Relaxed structures: PbTiO3/SrSnO3 on Ba0.5Ca0.5Hf0.5Ti0.5O3(001)

Each layer is strained to the substrate's lattice, and an alloy is one ordered cell. In a superlattice, the layers' middles were held while the interfaces relaxed.

Bulk PbTiO3, strained in its (001) plane, started from a⁻a⁻c⁻ tilts (PbTiO3), relaxed in r2SCAN:
{"group": "C2/c", "cell": {"a": 9.605, "b": 5.649, "c": 5.649, "beta": 126.03}, "sites": [["O", "4e", 0, 0.2236, 0.25], ["O", "8f", 0.2353, 0.4999, 0.7354], ["Pb", "4e", 0, 0.2538, 0.75], ["Ti", "4d", 0.25, 0.25, 0.5]]}

Bulk SrSnO3, strained in its (001) plane, started from a⁻a⁻c⁺ tilts (SrSnO3), relaxed in r2SCAN:
{"group": "Pnma", "cell": {"a": 5.649, "b": 8.178, "c": 5.649}, "sites": [["O", "4c", 0.0113, 0.25, 0.0614], ["O", "8d", 0.2111, 0.0327, 0.7109], ["Sn", "4a", 0, 0, 0], ["Sr", "4c", 0.027, 0.75, 0.4949]]}

Bulk SrSnO3, strained in its (001) plane, started from a⁻a⁻c⁻ tilts (SrSnO3), relaxed in r2SCAN:
{"group": "C2/c", "cell": {"a": 9.952, "b": 5.649, "c": 5.649, "beta": 124.2}, "sites": [["O", "4e", 0, 0.2814, 0.75], ["O", "8f", 0.2365, 0.0507, 0.6859], ["Sn", "4c", 0.25, 0.25, 0], ["Sr", "4e", 0, 0.2545, 0.25]]}

A superlattice of the two layers (72 O, 11 Pb, 13 Sn, 13 Sr and 11 Ti atoms), relaxed in r2SCAN:
120
Lattice="5.649 0 0 0 5.649 0 0 0 47.9378" pbc="T T T"
O 4.174 1.283 0.056
O 4.36 4.177 0.066
Pb 5.634 3.107 1.934
O 0.167 5.565 1.919
Pb 2.859 0.209 1.964
O 2.642 2.693 1.957
O 4.226 1.325 3.776
O 4.239 4.154 3.759
Ti 0.016 0.161 3.852
Ti 2.82 2.971 3.889
O 1.426 1.332 4.003
O 1.405 4.159 3.984
Pb 2.83 0.19 5.842
O 2.972 2.748 5.822
Pb 0.011 3.031 5.837
O 5.5 5.556 5.822
O 1.409 1.416 7.652
O 1.416 4.24 7.652
Ti 0 0 7.767
Ti 2.825 2.825 7.767
O 4.233 1.409 7.881
O 4.24 4.233 7.881
O 0.15 0.002 9.708
O 2.675 2.826 9.708
Pb 5.627 2.821 9.708
Pb 2.846 5.646 9.708
O 4.233 1.409 11.535
O 4.24 4.233 11.535
Ti 0 0 11.65
Ti 2.825 2.825 11.65
O 1.409 1.416 11.765
O 1.416 4.24 11.765
Pb 2.803 0.003 13.592
Pb 0.022 2.828 13.592
O 2.974 2.823 13.592
O 5.499 5.647 13.592
O 1.348 4.253 15.432
O 1.324 1.438 15.453
Ti 2.962 2.817 15.543
Ti 0.12 5.629 15.526
O 4.161 1.42 15.615
O 4.172 4.248 15.62
O 5.625 0.038 17.485
Pb 0.235 2.722 17.474
O 2.624 2.856 17.485
Pb 3.089 5.607 17.473
O 4.152 1.429 19.337
Ti 2.978 2.829 19.433
O 4.149 4.282 19.359
O 1.325 1.437 19.53
O 1.362 4.285 19.548
Ti 0.115 5.621 19.451
Sr 2.882 0.034 21.314
Pb 0.155 2.758 21.332
O 5.433 0.058 21.365
O 2.901 2.788 21.362
O 1.158 1.657 23.249
O 1.686 4.498 23.216
Sn 2.83 2.815 23.43
Sn 0.011 5.62 23.423
O 3.993 1.157 23.615
O 4.457 4.008 23.67
O 0.321 0.053 25.466
Sr 5.629 2.67 25.466
O 2.503 2.872 25.468
Sr 2.85 5.499 25.455
O 4.015 1.187 27.244
O 4.462 4.01 27.247
Sn 2.829 2.821 27.507
Sn 5.647 5.645 27.506
O 1.191 1.629 27.764
O 1.635 4.453 27.762
Sr 2.797 0.15 29.541
O 3.172 2.758 29.545
Sr 0.028 2.975 29.541
O 5.303 5.583 29.544
O 1.191 1.632 31.313
O 1.633 4.456 31.313
Sn 0 0 31.581
Sn 2.825 2.825 31.581
O 4.016 1.193 31.849
O 4.458 4.017 31.849
O 0.347 0.064 33.626
Sr 5.62 2.672 33.626
O 2.478 2.888 33.626
Sr 2.853 5.497 33.626
O 4.016 1.193 35.402
O 4.458 4.017 35.402
Sn 0 0 35.67
Sn 2.825 2.825 35.67
O 1.191 1.632 35.938
O 1.633 4.456 35.938
Sr 2.796 0.152 37.715
O 3.171 2.761 37.715
Sr 0.029 2.977 37.715
O 5.302 5.585 37.715
O 1.19 1.631 39.49
O 1.632 4.455 39.488
Sn 2.824 2.823 39.752
Sn 5.646 5.648 39.755
O 4.013 1.191 40.023
O 4.457 4.015 40.022
O 0.337 0.058 41.795
Sr 5.617 2.671 41.803
O 2.481 2.887 41.792
Sr 2.848 5.494 41.799
O 3.998 1.17 43.595
O 4.464 4.003 43.604
Sn 2.811 2.814 43.826
Sn 0.002 5.644 43.837
O 1.163 1.647 44.082
O 1.643 4.467 44.09
Sr 2.817 0.091 45.916
O 3.127 2.774 45.85
Sr 0.009 2.943 45.912
O 5.374 5.618 45.899
O 1.314 1.438 47.648
O 1.43 4.327 47.654
Ti 5.644 0.063 47.819
Sn 2.82 2.86 47.865
